Relaxed point defects in TaW3 (Fm-3m)

Each is one defect in a periodic cell, named by the atoms that it adds and removes. Nearby atoms may have rearranged, and its site needn't be the most stable one. Unless it was free, the lattice is the bulk crystal's, which may come from another functional.

One interstitial Be atom (BeTa16W48), relaxed in r2SCAN with the lattice free:
65
Lattice="-6.3859 6.3859 6.4621 -6.3859 -6.3859 6.4621 6.3859 -6.3859 6.4621" pbc="T T T"
W -1.629 -1.62 1.678
Ta 0.003 -3.202 3.244
W -1.612 -1.602 4.836
W -4.791 -4.782 4.87
W 0.003 -3.201 6.437
W -3.21 0.012 6.437
W -3.195 -6.374 6.482
Ta 0.003 -6.374 6.456
W 3.2 -6.374 6.482
W -6.383 -3.186 6.482
Ta -3.198 -3.189 6.456
W -6.383 3.209 6.482
Ta -6.383 -6.374 6.832
W -1.631 -1.621 7.999
W -4.752 -8.006 8.14
W -1.588 -7.968 8.076
W 1.593 -7.968 8.076
W -1.588 -4.78 8.076
W 1.593 -4.78 8.076
W -8.015 -4.743 8.14
W -4.752 -4.743 8.14
W -7.977 -1.578 8.076
W -4.79 -1.578 8.076
W -7.977 1.602 8.076
W -4.79 1.602 8.076
W -3.186 -9.571 9.692
W 3.192 -9.571 9.692
Ta -3.17 -6.374 9.706
W 0.003 -6.374 9.693
Ta 3.175 -6.374 9.706
Ta -6.383 -3.16 9.706
W -3.186 -3.177 9.692
Ta 0.003 -3.159 9.68
W -6.383 0.012 9.693
Ta -3.168 0.012 9.68
W -6.383 -6.374 9.758
W -1.589 -11.168 11.332
W -4.769 -7.988 11.299
W -1.58 -7.984 11.306
W 1.585 -7.984 11.306
W -7.998 -4.76 11.299
W -4.769 -4.76 11.299
W -1.58 -4.765 11.306
W 1.585 -4.765 11.306
W -11.177 -1.58 11.332
W -7.993 -1.571 11.306
W -4.774 -1.571 11.306
W -1.589 -1.58 11.332
W -7.993 1.595 11.306
W -4.774 1.595 11.306
Ta -6.383 -6.374 12.836
Ta -3.182 -9.575 12.918
W -3.171 -6.374 12.899
Ta 0.003 -6.374 12.918
Ta -9.584 -3.173 12.918
W -6.383 -3.162 12.899
Ta -3.182 -3.173 12.918
W -4.75 -8.007 14.461
W -8.017 -4.741 14.461
W -4.75 -4.741 14.461
W -6.383 -6.374 15.654
Ta -3.212 -6.374 16.142
Ta -6.383 -3.203 16.142
W -3.194 -9.563 16.155
Be -6.383 -6.374 17.673
